Relaxed structures from a DFT study of the intrinsic stacking fault on (111) in a random zinc-blende ZnSe0.25S0.75 alloy

They can include metastable forms and reference structures, such as a clean host or a free molecule. Learned potentials proposed many of the starting structures, and made any amorphous part.

The alloy (54 S, 18 Se and 72 Zn atoms), relaxed in r2SCAN:
144
Lattice="11.5773 -6.6842 0 0 13.3684 0 -1.9296 1.114 18.925" pbc="T T T"
Zn 7.657 -4.411 0.398
Zn 5.727 -1.148 0.438
Zn 9.73 -1.059 0.386
Zn 0.057 2.178 0.435
Zn 3.857 2.209 0.358
Zn 7.739 2.317 0.355
Zn 5.711 5.537 0.418
Zn 9.732 5.544 0.447
Zn 1.902 5.575 0.424
Zn 0.01 8.92 0.429
Zn 3.828 8.909 0.404
Zn 1.931 12.235 0.416
S 3.828 2.228 2.708
S 5.747 -1.116 2.779
Se 9.685 -1.106 2.816
S 0.019 2.182 2.774
Se 7.731 2.248 2.785
S 1.935 5.59 2.766
S 5.747 5.578 2.763
S 9.689 5.551 2.792
S 0.042 8.928 2.784
S 3.835 8.927 2.762
Se 7.7 8.895 2.822
S 1.923 12.243 2.763
Zn 3.831 0.02 3.484
Zn 1.918 3.35 3.461
Zn 5.701 3.372 3.503
Zn 3.846 6.711 3.535
Zn 9.728 -3.392 3.628
Zn 7.645 -0.04 3.626
Zn 9.738 3.362 3.611
Zn 7.718 6.567 3.558
Zn 0.082 6.742 3.626
Zn 1.944 10.041 3.571
Zn 5.703 10.065 3.596
Zn 0.024 13.349 3.573
S 5.789 -3.339 5.927
Se 3.851 -0.025 5.924
S 9.693 3.33 5.947
Se 1.877 3.368 5.895
Se 5.815 3.356 5.934
S 7.736 6.661 5.898
S 3.844 6.751 5.878
S 1.925 10.015 5.925
S -0.023 13.331 5.914
S 9.632 -3.343 5.962
S 7.744 -0.031 5.964
S 0.004 6.718 5.964
Zn 5.811 7.795 6.606
Zn 9.644 7.789 6.644
Zn 7.706 -2.249 6.732
Zn 1.848 1.089 6.743
Zn 9.65 1.118 6.725
Zn 7.82 4.484 6.738
Zn 3.844 4.563 6.672
Zn 1.926 7.815 6.726
Zn 3.856 11.048 6.742
Zn 0.016 11.125 6.723
Zn 5.854 1.068 6.774
Zn -0.085 4.515 6.758
Se 5.787 7.827 9.044
Se 9.668 -5.582 9.085
S 3.855 -2.224 9.077
S 7.714 -2.196 9.085
S 1.916 1.104 9.07
S 5.827 1.076 9.103
S 9.641 1.104 9.076
S 7.787 4.404 9.08
S -0.032 4.484 9.1
Se 3.833 4.468 9.088
S 1.893 7.827 9.073
S 0.006 11.108 9.066
Zn 3.876 2.138 9.796
Zn 5.893 5.529 9.825
Zn 1.916 12.25 9.782
Zn 7.73 -4.371 9.925
Zn 5.78 -1.133 9.875
Zn 9.63 -1.101 9.876
Zn 7.732 2.204 9.881
Zn 0.063 2.275 9.893
Zn 9.681 5.495 9.917
Zn 1.842 5.636 9.886
Zn -0.03 8.902 9.858
Zn 3.783 8.946 9.873
S 5.819 -1.137 12.223
S 9.641 -1.113 12.222
S -0.028 2.248 12.232
Se 3.875 2.214 12.233
S 7.762 2.212 12.228
S 1.856 5.602 12.22
Se 5.831 5.593 12.245
S -0.041 8.881 12.21
S 3.848 8.921 12.203
Se 1.909 12.24 12.215
S 7.731 -4.418 12.261
S 9.666 5.559 12.257
Zn 3.778 6.707 12.939
Zn 9.652 -3.314 13.015
Zn 7.732 -0.005 12.986
Zn 9.659 3.343 13.034
Zn 1.869 3.385 12.978
Zn -0.047 6.689 13.037
Zn 7.811 6.747 13.047
Zn 1.893 9.934 12.97
Zn 5.774 10.019 12.998
Zn 3.92 -0.07 13.067
Zn -0.049 0.048 13.056
Zn 5.879 3.313 13.067
S 5.803 -3.317 15.338
S 7.735 0.013 15.326
S 9.648 -3.346 15.361
S 3.88 -0.026 15.396
Se 1.909 3.324 15.409
S 5.85 3.335 15.4
S 9.628 3.346 15.379
S -0.059 6.68 15.39
Se 3.852 6.689 15.369
S 7.779 6.7 15.387
Se 1.904 10.023 15.402
S -0.027 13.375 15.401
Zn 7.731 -2.212 16.052
Zn 5.809 1.1 16.085
Zn 5.87 7.844 16.1
Zn 9.664 -5.541 16.201
Zn 3.921 -2.219 16.203
Zn 1.931 1.013 16.199
Zn 9.625 1.136 16.165
Zn 3.938 4.409 16.204
Zn -0.083 4.49 16.222
Zn 7.743 4.482 16.178
Zn -0.085 11.179 16.205
Zn 1.84 7.745 16.252
Se 7.748 -2.228 18.491
S -1.891 1.101 18.549
S 1.909 1.088 18.549
Se 5.772 1.123 18.515
S 9.686 1.157 18.518
S 3.843 4.454 18.543
S 7.765 4.472 18.531
Se 5.795 7.771 18.536
S 3.809 11.14 18.546
S -0.001 4.468 18.565
S 1.886 7.793 18.584
S -0.016 11.145 18.553

The alloy (54 S, 18 Se and 72 Zn atoms), relaxed in r2SCAN:
144
Lattice="11.5773 -6.6842 0 0 13.3684 0 0 -2.2281 18.9252" pbc="T T T"
Zn 1.927 -1.136 0.408
Zn 5.719 -1.146 0.409
Zn 9.736 -1.069 0.369
Zn 0.074 2.183 0.369
Zn 3.859 2.22 0.386
Zn 7.73 2.327 0.436
Zn 5.713 5.541 0.436
Zn 9.734 5.548 0.361
Zn 1.912 5.562 0.448
Zn 0.007 8.91 0.419
Zn 3.824 8.897 0.396
Zn 7.663 -4.411 0.468
S 5.747 -1.112 2.742
S 3.872 2.247 2.742
S 7.675 -4.443 2.8
S 1.939 -1.153 2.755
Se 9.667 -1.103 2.795
Se 0.032 2.221 2.804
S 7.693 2.258 2.775
Se 9.651 5.543 2.796
S 1.963 5.585 2.798
S 5.757 5.583 2.784
S 0.026 8.894 2.772
S 3.845 8.903 2.751
Zn 5.747 -3.325 3.501
Zn 3.832 0.016 3.461
Zn 7.637 0.039 3.489
Zn 5.774 3.365 3.542
Zn 9.584 -3.387 3.639
Zn 0.079 -0.055 3.64
Zn 9.659 3.235 3.582
Zn 2.011 3.388 3.609
Zn 0.085 6.711 3.616
Zn 3.865 6.705 3.575
Zn 7.648 6.718 3.569
Zn 1.942 10.011 3.551
Se 5.778 -3.372 5.935
Se 3.798 0.027 5.895
Se 7.747 0.016 5.926
S 9.668 3.322 5.913
S 5.771 3.403 5.882
S 3.853 6.675 5.927
S 7.726 6.682 5.91
S 1.903 9.991 5.9
S 11.561 -6.686 5.968
S 9.679 -3.375 5.972
S 1.932 3.373 5.952
S 0.046 6.679 5.95
Zn 7.737 4.454 6.605
Zn 9.633 -5.594 6.735
Zn 3.771 -2.254 6.74
Zn 9.748 1.141 6.744
Zn 5.772 1.213 6.671
Zn 0.007 4.464 6.723
Zn 3.851 4.472 6.721
Zn 5.793 7.698 6.738
Zn 1.947 7.789 6.723
Zn 0.001 11.132 6.65
Zn 7.785 -2.272 6.77
Zn 1.842 1.177 6.761
Se 7.715 4.485 9.043
S 9.643 -5.538 9.087
S 7.757 -2.265 9.1
S 3.842 -2.238 9.068
S 11.572 -2.234 9.075
S 1.894 1.145 9.102
Se 5.76 1.123 9.087
S 9.715 1.064 9.084
S 3.819 4.485 9.07
S 1.937 7.772 9.067
S 5.787 7.799 9.074
Se 0.021 11.13 9.089
Zn 5.804 -1.207 9.794
Zn 7.818 2.186 9.823
Zn 3.851 8.908 9.781
Zn 7.709 -4.473 9.876
Zn 11.556 -4.438 9.876
Zn 1.993 -1.064 9.896
Zn 9.661 -1.138 9.882
Zn 3.771 2.296 9.884
Zn 1.901 5.565 9.857
Zn 5.71 5.602 9.872
Zn 9.658 5.654 9.925
Zn 0.032 8.838 9.919
S 7.75 -4.479 12.224
S 11.569 -4.452 12.222
S 1.903 -1.092 12.233
Se 5.804 -1.135 12.232
S 9.692 -1.13 12.229
Se 7.759 2.248 12.244
S 3.786 2.258 12.218
S 1.89 5.542 12.21
S 5.777 5.574 12.203
Se 3.846 8.896 12.214
S 9.662 5.605 12.262
S 0.017 8.902 12.259
Zn 5.708 3.361 12.942
Zn 9.66 -3.345 12.992
Zn 0.004 0.031 13.012
Zn 3.803 0.043 12.976
Zn 1.884 3.349 13.032
Zn 3.826 6.59 12.974
Zn 0.011 6.685 13.034
Zn 7.703 6.676 12.99
Zn 1.886 10.072 13.048
Zn 5.853 -3.415 13.079
Zn 7.806 -0.032 13.065
Zn 9.737 3.402 13.05
S 9.662 -3.326 15.333
S 7.73 6.711 15.328
S 5.812 -3.37 15.411
S 0 0.005 15.356
Se 3.847 -0.017 15.407
S 7.773 -0.007 15.397
S 11.556 0.004 15.38
S 1.873 3.341 15.383
Se 5.781 3.341 15.374
S 9.7 3.355 15.39
Se 3.838 6.679 15.408
S 1.91 10.029 15.391
Zn 9.652 -5.554 16.048
Zn 7.739 -2.233 16.099
Zn 7.791 4.511 16.099
Zn 3.859 -2.324 16.2
Zn 11.559 -2.209 16.166
Zn 5.871 1.066 16.226
Zn 9.664 1.13 16.178
Zn 1.857 1.152 16.209
Zn 1.845 7.835 16.202
Zn 5.856 7.801 16.216
Zn 0.022 11.168 16.169
Zn 3.77 4.399 16.255
Se 9.662 -5.58 18.488
Se 7.705 -2.199 18.532
S 1.948 1.133 18.55
S 9.68 1.109 18.531
S 0.051 4.486 18.519
Se 7.71 4.451 18.535
S 0.051 11.126 18.509
S 3.83 -2.24 18.55
S 5.781 1.114 18.568
S 3.816 4.44 18.588
S 1.912 7.798 18.551
S 5.749 7.787 18.561

The alloy (54 S, 18 Se and 72 Zn atoms), relaxed in r2SCAN:
144
Lattice="11.5773 -6.6842 0 0 13.3684 0 1.9296 1.114 18.9248" pbc="T T T"
Zn 11.588 2.225 0.321
Zn 5.717 -1.151 0.444
Zn 0.073 2.178 0.368
Zn 3.851 2.199 0.383
Zn 7.728 2.327 0.409
Zn 5.708 5.548 0.422
Zn 1.905 5.557 0.357
Zn 9.726 5.558 0.426
Zn 3.834 8.902 0.415
Zn 1.939 12.228 0.425
Zn 9.733 -1.061 0.457
Zn 7.657 8.97 0.482
S 3.868 2.188 2.74
S 7.692 2.254 2.742
Se 11.575 -4.492 2.8
S 5.772 -1.123 2.783
S 9.629 -1.1 2.791
Se 11.585 2.228 2.761
Se 1.945 5.567 2.796
S 5.79 5.591 2.767
S 9.633 5.581 2.768
S 3.896 8.93 2.776
S 7.691 8.94 2.814
S 1.957 12.234 2.777
Zn 7.695 0.026 3.473
Zn 5.759 3.354 3.462
Zn 9.581 3.377 3.514
Zn 7.713 6.703 3.527
Zn 9.589 -3.299 3.584
Zn 3.866 -0.01 3.559
Zn 2.007 3.287 3.626
Zn 11.588 6.568 3.585
Zn 3.925 6.738 3.605
Zn 2.008 10.042 3.592
Zn 5.786 10.045 3.593
Zn 11.515 -0.037 3.657
S 9.658 -3.34 5.92
S 3.831 -0.033 5.905
Se 7.713 -0.027 5.918
Se 5.73 3.365 5.895
Se 9.682 3.356 5.941
S 3.858 6.716 5.95
S 7.704 6.744 5.874
S 11.598 6.664 5.915
S 1.973 10.016 5.934
S 5.779 10.015 5.939
S 11.61 -0.029 5.983
S 1.915 3.342 5.959
Zn 9.666 7.796 6.606
Zn 7.721 -2.322 6.736
Zn 11.568 -2.251 6.738
Zn 1.93 1.111 6.651
Zn 5.706 1.084 6.737
Zn 11.685 4.484 6.746
Zn 7.702 4.557 6.668
Zn 1.939 7.809 6.728
Zn 5.782 7.807 6.719
Zn 3.868 11.13 6.721
Zn 9.711 1.066 6.777
Zn 3.772 4.518 6.757
Se 9.644 7.825 9.044
S 7.714 -2.227 9.073
S 11.573 -2.197 9.089
Se 1.949 1.104 9.089
S 5.772 1.103 9.065
S 9.686 1.075 9.105
S 11.647 4.404 9.085
S 3.824 4.486 9.098
Se 7.69 4.464 9.085
S 1.924 7.791 9.078
S 5.749 7.825 9.069
S 3.863 11.112 9.065
Zn 5.777 -1.119 9.779
Zn 7.733 2.134 9.794
Zn 9.749 5.525 9.825
Zn 11.586 -4.372 9.926
Zn 9.636 -1.135 9.876
Zn 11.59 2.203 9.884
Zn 3.922 2.278 9.893
Zn 1.91 5.585 9.877
Zn 5.701 5.636 9.883
Zn 3.831 8.906 9.857
Zn 7.639 8.943 9.871
Zn 1.962 12.18 9.921
Se 5.775 -1.126 12.212
S 9.676 -1.14 12.224
Se 7.736 2.207 12.232
S 11.622 2.212 12.231
S 3.831 2.254 12.232
S 1.922 5.573 12.223
S 5.719 5.602 12.217
Se 9.691 5.587 12.246
S 3.82 8.886 12.209
S 7.71 8.917 12.202
S 11.589 -4.419 12.262
S 1.948 12.246 12.26
Zn 7.641 6.704 12.942
Zn 9.633 -3.35 13
Zn 11.587 -0.006 12.985
Zn 3.815 0.051 13.048
Zn 1.93 3.373 13.017
Zn 5.734 3.385 12.971
Zn 3.815 6.692 13.029
Zn 11.668 6.747 13.049
Zn 5.758 9.936 12.965
Zn 1.942 10.029 13.036
Zn 7.782 -0.071 13.081
Zn 9.736 3.308 13.072
S 9.661 -3.314 15.34
S 11.581 0.01 15.324
S 3.836 0.009 15.391
S 7.745 -0.028 15.413
S 1.92 3.341 15.364
Se 5.779 3.319 15.4
S 9.701 3.329 15.405
S 3.802 6.682 15.378
Se 7.718 6.683 15.374
S 11.63 6.703 15.388
S 1.908 10.033 15.382
Se 5.773 10.025 15.396
Zn 11.58 -2.206 16.069
Zn 9.671 1.102 16.115
Zn 1.897 7.809 16.144
Zn 9.726 7.855 16.111
Zn 7.786 -2.222 16.221
Zn 5.791 1.013 16.201
Zn 1.948 1.137 16.189
Zn 7.796 4.407 16.225
Zn 3.786 4.484 16.19
Zn 11.588 4.484 16.172
Zn 5.704 7.747 16.238
Zn 3.783 11.181 16.189
Se 11.592 -2.219 18.515
S 1.977 1.085 18.534
S 3.878 4.452 18.526
S 11.599 4.479 18.521
S 1.95 7.813 18.49
Se 9.646 7.802 18.55
S 3.863 11.146 18.535
S 7.68 -2.233 18.566
S 5.768 1.087 18.551
Se 9.638 1.13 18.552
S 7.697 4.456 18.567
S 5.749 7.797 18.569

The alloy (54 S, 18 Se and 72 Zn atoms), relaxed in r2SCAN:
144
Lattice="11.5773 -6.6842 0 0 13.3684 0 0 -2.2281 18.9247" pbc="T T T"
Zn 9.737 1.161 0.32
Zn 9.73 -5.605 0.371
Zn 7.657 -2.282 0.443
Zn 3.828 -2.234 0.383
Zn 1.929 1.129 0.385
Zn 5.71 1.137 0.406
Zn 3.86 4.45 0.425
Zn 7.725 4.37 0.436
Zn 0.071 4.525 0.353
Zn 1.924 7.82 0.413
Zn 5.711 7.805 0.417
Zn 0.011 11.158 0.424
S 3.844 -2.245 2.728
S 1.946 1.114 2.737
S 5.754 1.121 2.746
Se 9.646 -5.583 2.798
S 7.669 -2.251 2.773
Se 9.669 1.146 2.751
S 3.871 4.449 2.778
S 7.699 4.441 2.782
Se 0.028 4.471 2.79
S 1.966 7.821 2.769
S 5.744 7.777 2.762
S 0.03 11.16 2.777
Zn 5.75 -3.368 3.498
Zn 3.847 -0.024 3.459
Zn 7.653 -0.027 3.482
Zn 5.781 3.329 3.547
Zn 9.581 -3.292 3.63
Zn 0.083 -0.011 3.599
Zn 2.004 3.291 3.603
Zn 9.659 3.435 3.577
Zn 7.631 6.649 3.562
Zn 0.086 6.747 3.634
Zn 3.847 6.667 3.571
Zn 1.941 10.027 3.553
S 11.564 -6.67 5.939
Se 5.782 -3.384 5.938
Se 3.804 0.01 5.897
Se 7.761 0.011 5.921
S 5.775 3.393 5.891
S 9.669 3.368 5.914
S 3.845 6.657 5.927
S 7.717 6.676 5.908
S 1.905 9.995 5.905
S 9.677 -3.353 5.967
S 1.925 3.351 5.951
S 0.045 6.688 5.964
Zn 7.729 4.46 6.628
Zn 9.63 -5.584 6.709
Zn 5.779 1.2 6.668
Zn 9.748 1.171 6.727
Zn 0.01 4.466 6.724
Zn 3.846 4.452 6.718
Zn 5.783 7.686 6.739
Zn 1.951 7.792 6.726
Zn 0.011 11.157 6.652
Zn 3.778 -2.266 6.75
Zn 7.782 -2.27 6.781
Zn 1.847 1.162 6.767
S 9.642 -5.536 9.068
S 7.757 -2.266 9.107
S 3.846 -2.243 9.076
S 11.574 -2.234 9.075
S 1.896 1.138 9.104
Se 5.764 1.117 9.085
S 9.714 1.072 9.072
S 3.817 4.479 9.068
Se 7.711 4.484 9.06
S 1.938 7.77 9.069
S 5.784 7.793 9.075
Se 0.024 11.138 9.088
Zn 5.806 -1.209 9.802
Zn 7.819 2.183 9.83
Zn 3.851 8.903 9.787
Zn 7.709 -4.479 9.87
Zn 11.555 -4.441 9.869
Zn 1.997 -1.067 9.903
Zn 9.663 -1.131 9.874
Zn 3.774 2.29 9.881
Zn 1.901 5.563 9.859
Zn 5.703 5.598 9.88
Zn 9.659 5.662 9.921
Zn 0.033 8.842 9.912
S 7.748 -4.481 12.219
S 11.569 -4.453 12.216
S 1.905 -1.091 12.24
Se 5.808 -1.134 12.239
S 9.691 -1.125 12.223
Se 7.759 2.247 12.25
S 3.789 2.256 12.215
S 1.889 5.543 12.211
S 5.773 5.573 12.211
Se 3.843 8.894 12.22
S 9.661 5.612 12.258
S 0.018 8.907 12.252
Zn 5.706 3.359 12.948
Zn 9.659 -3.343 12.978
Zn 0.004 0.033 13.014
Zn 3.806 0.043 12.979
Zn 1.885 3.347 13.025
Zn 9.739 3.409 13.042
Zn 3.822 6.59 12.983
Zn 0.01 6.691 13.029
Zn 7.702 6.676 12.993
Zn 5.852 -3.417 13.077
Zn 7.809 -0.031 13.076
Zn 1.884 10.074 13.053
S 9.661 -3.325 15.318
S 7.73 6.706 15.333
S 5.81 -3.377 15.408
S -0.001 0.005 15.36
Se 3.851 -0.02 15.409
S 7.777 -0.012 15.41
S 11.552 0.012 15.374
S 1.876 3.336 15.376
Se 5.778 3.334 15.379
S 9.705 3.364 15.381
Se 3.832 6.677 15.416
S 1.906 10.031 15.397
Zn 9.652 -5.547 16.041
Zn 7.736 -2.247 16.094
Zn 11.56 -2.205 16.133
Zn 7.792 4.501 16.091
Zn 3.861 -2.327 16.195
Zn 1.861 1.147 16.201
Zn 5.872 1.059 16.23
Zn 9.664 1.149 16.172
Zn 1.839 7.837 16.202
Zn 5.855 7.796 16.212
Zn 0.019 11.172 16.179
Zn 3.768 4.397 16.254
Se 9.668 -5.552 18.476
S 3.833 -2.248 18.539
Se 7.711 -2.222 18.522
S 1.951 1.121 18.538
S 9.68 1.15 18.52
Se 7.708 4.436 18.522
S 0.047 4.491 18.476
S 1.904 7.804 18.547
S 0.05 11.127 18.52
S 5.779 1.109 18.569
S 3.814 4.436 18.583
S 5.748 7.783 18.552

The alloy (54 S, 18 Se and 72 Zn atoms), relaxed in r2SCAN:
144
Lattice="11.5773 -6.6842 0 0 13.3684 0 1.9296 1.114 18.9242" pbc="T T T"
Zn 9.733 1.153 0.316
Zn 0.07 4.526 0.345
Zn 1.941 1.123 0.406
Zn 5.704 1.125 0.404
Zn 7.723 4.375 0.406
Zn 3.854 4.456 0.407
Zn 11.597 4.473 0.399
Zn 1.922 7.822 0.417
Zn 5.707 7.816 0.433
Zn 9.731 7.762 0.372
Zn 3.835 11.137 0.42
Zn 7.647 -2.285 0.459
S 5.743 1.101 2.742
Se 9.661 1.133 2.747
S 7.696 4.451 2.745
S 11.623 4.47 2.745
S 7.652 -2.256 2.791
Se 11.606 -2.207 2.779
S 1.975 1.105 2.764
S 3.863 4.464 2.755
S 1.958 7.827 2.774
S 5.736 7.797 2.782
Se 9.652 7.78 2.799
S 3.858 11.13 2.774
Zn 7.645 -0.026 3.495
Zn 5.777 3.323 3.469
Zn 9.662 3.443 3.505
Zn 7.621 6.648 3.55
Zn 9.583 -3.285 3.606
Zn 3.865 -0.028 3.558
Zn 11.658 0.065 3.642
Zn 2.006 3.302 3.588
Zn 3.84 6.673 3.574
Zn 11.672 6.653 3.577
Zn 1.942 10.031 3.563
Zn 5.751 10.002 3.59
S 9.655 -3.335 5.938
S 3.836 -0.039 5.907
Se 7.713 -0.037 5.937
S 1.913 3.346 5.932
Se 5.734 3.355 5.904
Se 9.699 3.377 5.936
S 3.836 6.699 5.931
S 7.686 6.735 5.894
S 11.614 6.684 5.913
S 1.961 10.017 5.917
S 5.771 10 5.939
S 11.63 -0.01 5.974
Zn 9.663 7.793 6.599
Zn 7.709 -2.332 6.749
Zn 11.575 -2.238 6.725
Zn 1.944 1.123 6.653
Zn 7.704 4.548 6.679
Zn 1.944 7.819 6.741
Zn 5.758 7.791 6.717
Zn 3.861 11.122 6.712
Zn 5.708 1.076 6.751
Zn 9.721 1.078 6.758
Zn 3.768 4.509 6.753
Zn 11.695 4.503 6.75
Se 9.643 7.824 9.041
S 7.712 -2.232 9.083
S 11.576 -2.191 9.079
Se 1.954 1.112 9.09
S 5.774 1.099 9.076
S 9.69 1.077 9.092
S 11.65 4.412 9.086
S 3.824 4.483 9.094
Se 7.695 4.459 9.094
S 1.929 7.797 9.084
S 5.742 7.819 9.068
S 3.861 11.109 9.059
Zn 5.773 -1.125 9.783
Zn 7.738 2.129 9.798
Zn 9.751 5.528 9.829
Zn 11.585 -4.367 9.919
Zn 9.638 -1.132 9.868
Zn 11.59 2.208 9.88
Zn 3.926 2.279 9.9
Zn 1.912 5.587 9.873
Zn 5.701 5.631 9.882
Zn 3.834 8.909 9.865
Zn 7.635 8.935 9.871
Zn 1.967 12.186 9.918
Se 5.77 -1.133 12.216
S 9.677 -1.138 12.217
Se 7.737 2.204 12.236
S 11.621 2.215 12.227
S 3.832 2.251 12.237
S 1.922 5.574 12.219
S 5.717 5.596 12.215
Se 9.689 5.589 12.25
S 3.82 8.884 12.215
S 7.704 8.912 12.204
S 11.588 -4.416 12.256
S 1.948 12.249 12.257
Zn 7.635 6.7 12.946
Zn 9.629 -3.35 12.991
Zn 11.588 -0.003 12.981
Zn 1.931 3.374 13.013
Zn 5.735 3.382 12.977
Zn 3.816 6.687 13.029
Zn 11.668 6.751 13.045
Zn 5.755 9.931 12.979
Zn 1.941 10.033 13.03
Zn 7.779 -0.077 13.075
Zn 3.814 0.048 13.054
Zn 9.737 3.309 13.074
S 9.658 -3.315 15.331
S 11.592 0.018 15.32
S 3.835 0.005 15.398
S 7.738 -0.035 15.407
S 1.926 3.349 15.359
Se 5.779 3.318 15.407
S 9.707 3.329 15.408
S 3.808 6.677 15.379
Se 7.708 6.676 15.378
S 11.634 6.709 15.385
S 1.91 10.041 15.375
Se 5.766 10.02 15.412
Zn 11.579 -2.204 16.045
Zn 9.665 1.094 16.093
Zn 1.915 7.822 16.131
Zn 9.719 7.849 16.089
Zn 7.783 -2.227 16.217
Zn 5.789 1.012 16.197
Zn 1.951 1.15 16.181
Zn 7.8 4.398 16.226
Zn 3.79 4.485 16.201
Zn 11.595 4.49 16.166
Zn 3.777 11.179 16.204
Zn 5.7 7.743 16.253
Se 11.59 -2.208 18.482
S 1.985 1.107 18.521
S 5.76 1.085 18.542
Se 9.638 1.113 18.522
S 3.877 4.455 18.538
S 11.611 4.487 18.512
S 1.978 7.835 18.473
Se 9.632 7.789 18.519
S 7.672 -2.24 18.56
S 7.703 4.444 18.564
S 5.744 7.786 18.583
S 3.849 11.147 18.55

The alloy (54 S, 18 Se and 72 Zn atoms), relaxed in r2SCAN:
144
Lattice="11.5773 -6.6842 0 0 13.3684 0 -1.9296 1.114 18.9247" pbc="T T T"
Zn 9.728 1.157 0.349
Zn 0.062 4.531 0.328
Zn 9.732 -5.605 0.376
Zn 1.935 1.115 0.369
Zn 5.719 1.124 0.408
Zn 7.734 4.37 0.416
Zn 3.867 4.454 0.394
Zn 1.918 7.824 0.41
Zn 5.715 7.815 0.431
Zn 3.833 11.13 0.402
Zn 0.012 11.154 0.424
Zn 7.651 -2.274 0.473
S 1.959 1.085 2.717
S 5.767 1.099 2.748
S 3.887 4.458 2.74
S 7.655 -2.232 2.808
Se 9.645 1.145 2.788
S 7.719 4.443 2.755
Se 0.012 4.489 2.758
S 1.949 7.827 2.765
S 5.753 7.796 2.779
Se 9.656 7.789 2.805
S 0.027 11.147 2.778
S 3.849 11.116 2.751
Zn 3.862 -0.028 3.482
Zn 2 3.288 3.483
Zn 5.801 3.32 3.479
Zn 3.839 6.677 3.536
Zn 9.579 -3.28 3.618
Zn 0.094 -0.029 3.593
Zn 7.646 -0.022 3.59
Zn 9.658 3.44 3.603
Zn 7.638 6.636 3.552
Zn 0.076 6.75 3.645
Zn 1.937 10.028 3.57
Zn 5.75 10.011 3.568
Se 3.861 -0.043 5.926
S 7.747 -0.024 5.94
Se 1.883 3.347 5.914
Se 5.837 3.349 5.918
S 9.68 3.356 5.943
S 3.838 6.733 5.883
S 7.719 6.681 5.897
S 1.92 10.005 5.926
S 5.795 10.017 5.911
S -0.008 13.334 5.932
S 9.607 -3.316 5.954
S -0.005 6.718 5.978
Zn 9.642 -5.563 6.618
Zn 5.795 7.794 6.62
Zn 7.688 -2.233 6.739
Zn 9.64 1.136 6.717
Zn -0.089 4.51 6.749
Zn 3.857 4.542 6.67
Zn 7.814 4.505 6.747
Zn 1.925 7.805 6.73
Zn 3.859 11.031 6.737
Zn 0.016 11.125 6.726
Zn 1.866 1.074 6.767
Zn 5.86 1.065 6.769
Se 9.667 -5.574 9.067
S 7.708 -2.189 9.086
S 1.92 1.098 9.088
S 5.829 1.076 9.098
S 9.638 1.111 9.07
S 7.783 4.414 9.084
S -0.035 4.482 9.093
Se 3.838 4.461 9.087
S 1.89 7.824 9.077
Se 5.781 7.828 9.054
S 0.005 11.108 9.068
S 3.855 11.136 9.074
Zn 3.881 2.134 9.803
Zn 5.888 5.53 9.834
Zn 1.919 12.24 9.787
Zn 7.73 -4.369 9.919
Zn 5.774 -1.132 9.876
Zn 9.629 -1.096 9.868
Zn 7.73 2.209 9.879
Zn 0.06 2.275 9.893
Zn 9.682 5.505 9.91
Zn 1.843 5.63 9.879
Zn -0.032 8.903 9.859
Zn 3.777 8.942 9.883
S 5.818 -1.139 12.223
S 9.641 -1.11 12.215
S -0.028 2.25 12.232
Se 3.881 2.206 12.239
S 7.763 2.215 12.225
S 1.858 5.597 12.213
S -0.039 8.883 12.211
S 3.845 8.914 12.213
Se 1.914 12.235 12.22
S 7.732 -4.417 12.256
Se 5.83 5.589 12.254
S 9.666 5.567 12.25
Zn 3.776 6.7 12.949
Zn 9.651 -3.309 13.012
Zn 7.731 -0.003 12.979
Zn 1.875 3.382 12.974
Zn 9.66 3.351 13.026
Zn -0.043 6.688 13.028
Zn 7.81 6.75 13.044
Zn 1.894 9.932 12.984
Zn 5.773 10.017 12.993
Zn 3.922 -0.076 13.079
Zn -0.045 0.048 13.051
Zn 5.881 3.309 13.077
S 5.798 -3.319 15.333
S 7.733 0.016 15.318
S 9.643 -3.336 15.359
S 3.883 -0.035 15.41
Se 1.919 3.32 15.404
S 5.85 3.328 15.41
S 9.626 3.359 15.371
S -0.055 6.682 15.379
Se 3.847 6.675 15.381
S 7.772 6.705 15.383
Se 1.905 10.024 15.417
S -0.024 13.376 15.395
Zn 7.718 -2.205 16.044
Zn 5.81 1.094 16.095
Zn 9.628 1.143 16.132
Zn 5.86 7.845 16.092
Zn 9.664 -5.538 16.177
Zn 3.927 -2.227 16.219
Zn 1.933 1.014 16.193
Zn 3.942 4.396 16.225
Zn -0.071 4.488 16.197
Zn 7.737 4.487 16.172
Zn -0.088 11.183 16.204
Zn 1.839 7.745 16.253
Se 7.724 -2.21 18.48
S -1.883 1.096 18.517
S 1.911 1.086 18.538
Se 5.788 1.114 18.525
S 9.687 1.16 18.475
S 0.019 4.46 18.533
S 7.757 4.482 18.519
Se 5.778 7.783 18.523
S -0.02 11.15 18.55
S 3.855 4.441 18.563
S 1.887 7.789 18.583
S 3.822 11.13 18.562
